Relaxed structures: Fm-3m ThP(100) on Pnma NiSi(001)

8 cells of ThP(100) on 8 of NiSi(001), with [01-1] along [1-20]; the film is strained by +1.4% and −2.1% in the plane and +0.3% along its normal. The learned potential PET-MAD placed the film on the substrate, for up to three pairs of terminations. DFT then relaxed up to 6 Å on each side of the interface, with the rest of the substrate held and the rest of the film rigid, and the same atoms of each slab alone.

The interface (80 Ni, 32 P, 80 Si and 32 Th atoms), relaxed in r2SCAN+rVV10:
224
Lattice="6.657 5.109 0 -6.657 15.3269 0 0 0 38.4" pbc="T T F"
Si -0.831 6.045 7.444
Si 2.498 6.045 7.444
Si 5.826 6.045 7.444
Si -4.159 11.154 7.444
Si -0.831 11.154 7.444
Si 2.498 11.154 7.444
Si -4.159 16.263 7.444
Si -0.831 16.263 7.444
Ni 0.832 2.421 7.861
Ni -2.497 7.53 7.861
Ni 0.832 7.53 7.861
Ni 4.16 7.53 7.861
Ni -2.497 12.639 7.861
Ni 0.832 12.639 7.861
Ni -2.497 17.748 7.861
Ni 0.832 17.748 7.861
Ni 0.833 5.022 8.523
Ni 4.161 5.022 8.523
Ni -2.496 10.131 8.523
Ni 0.833 10.131 8.523
Ni 4.161 10.131 8.523
Ni -5.824 15.24 8.523
Ni -2.496 15.24 8.523
Ni 0.833 15.24 8.523
Si -0.832 3.463 8.998
Si 2.496 3.463 8.998
Si -0.832 8.572 8.998
Si 2.496 8.572 8.998
Si -4.161 13.681 8.998
Si -0.832 13.681 8.998
Si 2.496 13.681 8.998
Si -0.832 18.79 8.998
Si 0.832 1.612 10.015
Si -2.496 6.721 10.015
Si 0.832 6.721 10.015
Si 4.161 6.721 10.015
Si -2.496 11.83 10.015
Si 0.832 11.83 10.015
Si -2.496 16.939 10.015
Si 0.832 16.939 10.015
Ni -0.833 5.133 10.571
Ni 2.496 5.133 10.571
Ni 5.825 5.133 10.571
Ni -4.161 10.242 10.571
Ni -0.833 10.242 10.571
Ni 2.496 10.242 10.571
Ni -4.161 15.351 10.571
Ni -0.833 15.351 10.571
Ni -0.832 2.599 11.231
Ni 2.496 2.599 11.231
Ni -0.832 7.708 11.231
Ni 2.496 7.708 11.231
Ni -4.161 12.817 11.231
Ni -0.832 12.816 11.231
Ni 2.496 12.816 11.231
Ni -0.832 17.925 11.231
Si 0.833 4.193 11.828
Si 4.161 4.193 11.828
Si -2.496 9.302 11.828
Si 0.833 9.302 11.828
Si 4.161 9.302 11.828
Si -5.824 14.411 11.828
Si -2.496 14.411 11.828
Si 0.833 14.411 11.828
Si -0.832 6.023 12.743
Si 2.496 6.023 12.743
Si 5.825 6.023 12.743
Si -4.161 11.132 12.743
Si -0.832 11.132 12.743
Si 2.496 11.132 12.743
Si -4.161 16.241 12.743
Si -0.832 16.241 12.743
Ni 0.832 2.513 13.331
Ni -2.496 7.622 13.331
Ni 0.832 7.622 13.331
Ni 4.161 7.622 13.331
Ni -2.496 12.731 13.331
Ni 0.832 12.731 13.331
Ni -2.496 17.84 13.331
Ni 0.832 17.84 13.331
Ni 0.832 5.068 14.014
Ni 4.161 5.068 14.014
Ni -2.496 10.177 14.014
Ni 0.832 10.177 14.014
Ni 4.161 10.177 14.014
Ni -5.825 15.286 14.014
Ni -2.496 15.286 14.014
Ni 0.832 15.286 14.014
Si -0.832 3.469 14.602
Si 2.496 3.469 14.602
Si -0.832 8.578 14.602
Si 2.496 8.578 14.602
Si -4.161 13.687 14.602
Si -0.832 13.687 14.602
Si 2.496 13.687 14.602
Si -0.832 18.796 14.602
Si 0.813 1.643 15.513
Si -2.495 6.742 15.528
Si 4.179 6.72 15.535
Si 0.83 6.763 15.539
Si 0.822 11.843 15.508
Si 0.849 16.964 15.498
Si -2.506 11.837 15.553
Si -2.49 16.935 15.588
Ni -0.8 5.139 16.148
Ni 2.43 5.156 16.123
Ni -4.192 10.242 16.149
Ni -0.838 10.236 16.115
Ni 2.492 10.265 16.097
Ni -4.241 15.357 16.143
Ni 5.887 5.122 16.158
Ni -0.753 15.344 16.153
Ni -0.837 2.555 16.779
Ni 2.447 2.583 16.799
Ni -0.841 7.676 16.783
Ni 2.549 7.738 16.817
Ni -4.184 12.798 16.773
Ni -0.808 12.771 16.752
Ni 2.469 12.834 16.752
Ni -0.765 17.874 16.761
Si 4.16 4.139 17.252
Si -2.492 14.367 17.256
Si -2.501 9.239 17.382
Si 0.8 9.233 17.376
Si 4.197 9.282 17.374
Si 0.798 4.143 17.463
Si -5.82 14.348 17.534
Si 0.857 14.386 17.491
Si 2.521 11.295 18.312
Si -0.848 5.933 18.43
Si 5.87 5.861 18.429
Si 2.417 6.085 18.353
Si -0.877 10.993 18.384
Si -4.317 16.319 18.402
Si -4.207 11.331 18.462
Si -0.74 16.129 18.452
Ni -2.345 17.722 18.663
Ni -2.3 12.694 18.754
Ni 0.497 2.492 19.045
Ni 4.447 7.546 18.975
Ni -2.238 7.615 19.014
Ni 0.564 12.688 18.958
Ni 0.664 17.816 19.098
Ni 0.392 7.646 19.174
Si 2.454 8.445 19.205
Ni 4.011 4.967 19.372
Ni -2.67 15.213 19.361
Ni -2.745 10.058 19.514
Ni 3.974 10.139 19.51
Ni 1.002 10.184 19.488
Ni 0.935 5.006 19.624
Si 2.553 3.23 19.657
Ni 1.141 15.133 19.78
Ni -5.663 15.17 19.842
Si 2.482 13.194 20.004
Si -3.965 13.447 20.062
Si -0.925 14.116 20.068
Si -1.126 18.894 20.191
Si -0.943 3.811 20.313
Si -0.845 9.193 20.333
Th 4.866 5.944 22.022
Th -0.943 6.452 21.953
Th -0.11 12.137 21.997
P 0.326 15.134 22.146
Th 2.343 9.082 22.157
P 2.791 11.985 22.242
Th -2.67 15.576 22.167
P -5.568 15.794 22.212
Th 1.478 3.389 22.311
P 1.964 6.242 22.319
Th -3.423 9.762 22.336
P -3.047 12.649 22.289
Th 0.709 18.005 22.267
P -2.215 18.386 22.384
P -1.426 3.638 22.509
P -0.561 9.292 22.546
P 4.867 5.903 25.084
P -0.962 6.526 25.078
P 2.377 9.091 25.133
P -0.115 12.268 25.069
P -2.618 15.484 25.116
P 1.556 3.331 25.197
Th 1.949 6.221 25.206
P -3.458 9.74 25.201
Th 2.787 11.97 25.185
Th -3.026 12.623 25.217
Th 0.281 15.127 25.181
Th -5.54 15.778 25.192
P 0.72 18.006 25.173
Th -2.178 18.362 25.23
Th -1.367 3.664 25.282
Th -0.544 9.396 25.292
Th 1.55 3.335 28.103
P -1.365 3.654 28.113
Th 4.878 5.889 28.103
P 1.964 6.208 28.113
Th -0.947 6.528 28.103
Th 2.382 9.083 28.103
P -0.533 9.401 28.113
Th -3.443 9.721 28.103
P 2.796 11.956 28.113
Th -0.115 12.276 28.103
P -3.029 12.595 28.113
P 0.3 15.149 28.113
Th -2.611 15.469 28.103
P -5.525 15.788 28.113
Th 0.718 18.023 28.103
P -2.197 18.342 28.113
Th -1.361 3.649 30.893
Th 1.968 6.203 30.893
Th -0.529 9.396 30.893
Th 2.8 11.951 30.893
Th -3.025 12.589 30.893
Th 0.303 15.144 30.893
Th -5.522 15.783 30.893
Th -2.193 18.337 30.893
P 1.552 3.331 31.1
P 4.88 5.886 31.1
P -0.945 6.524 31.1
P 2.384 9.079 31.1
P -3.441 9.718 31.1
P -0.112 12.272 31.1
P -2.609 15.465 31.1
P 0.72 18.02 31.1

The strained slab of Fm-3m ThP(100) alone (32 P and 32 Th atoms), relaxed in r2SCAN+rVV10:
64
Lattice="6.657 5.109 0 -6.657 15.3269 0 0 0 22.4" pbc="T T F"
P -1.348 3.596 6.732
P 1.981 6.151 6.732
P -0.516 9.344 6.732
P 2.813 11.898 6.732
P -3.012 12.537 6.732
P 0.317 15.091 6.732
P -5.508 15.73 6.732
P -2.18 18.285 6.732
Th 1.565 3.277 6.955
Th 4.893 5.832 6.955
Th -0.932 6.47 6.955
Th 2.397 9.025 6.955
Th -3.428 9.663 6.955
Th -0.099 12.218 6.955
Th -2.596 15.411 6.955
Th 0.733 17.965 6.955
P 1.564 3.279 9.748
P 4.893 5.834 9.748
P -0.932 6.472 9.748
P 2.396 9.027 9.748
P -3.429 9.665 9.748
P -0.1 12.22 9.748
P -2.596 15.413 9.748
P 0.732 17.968 9.748
Th -1.348 3.599 9.754
Th 1.98 6.153 9.754
Th -0.516 9.346 9.754
Th 2.812 11.901 9.754
Th -3.013 12.539 9.754
Th 0.316 15.094 9.754
Th -5.509 15.732 9.754
Th -2.181 18.287 9.754
Th 1.565 3.281 12.651
P -1.349 3.6 12.661
Th 4.894 5.836 12.651
P 1.979 6.154 12.661
Th -0.931 6.474 12.651
Th 2.397 9.029 12.651
P -0.517 9.348 12.661
Th -3.428 9.667 12.651
P 2.811 11.902 12.661
Th -0.099 12.222 12.651
P -3.014 12.541 12.661
P 0.315 15.095 12.661
Th -2.595 15.415 12.651
P -5.51 15.734 12.661
Th 0.733 17.97 12.651
P -2.182 18.288 12.661
Th -1.346 3.595 15.441
Th 1.983 6.149 15.441
Th -0.514 9.342 15.441
Th 2.815 11.897 15.441
Th -3.01 12.536 15.441
Th 0.319 15.09 15.441
Th -5.506 15.729 15.441
Th -2.178 18.283 15.441
P 1.567 3.278 15.648
P 4.896 5.832 15.648
P -0.929 6.471 15.648
P 2.399 9.025 15.648
P -3.426 9.664 15.648
P -0.097 12.218 15.648
P -2.593 15.411 15.648
P 0.735 17.966 15.648
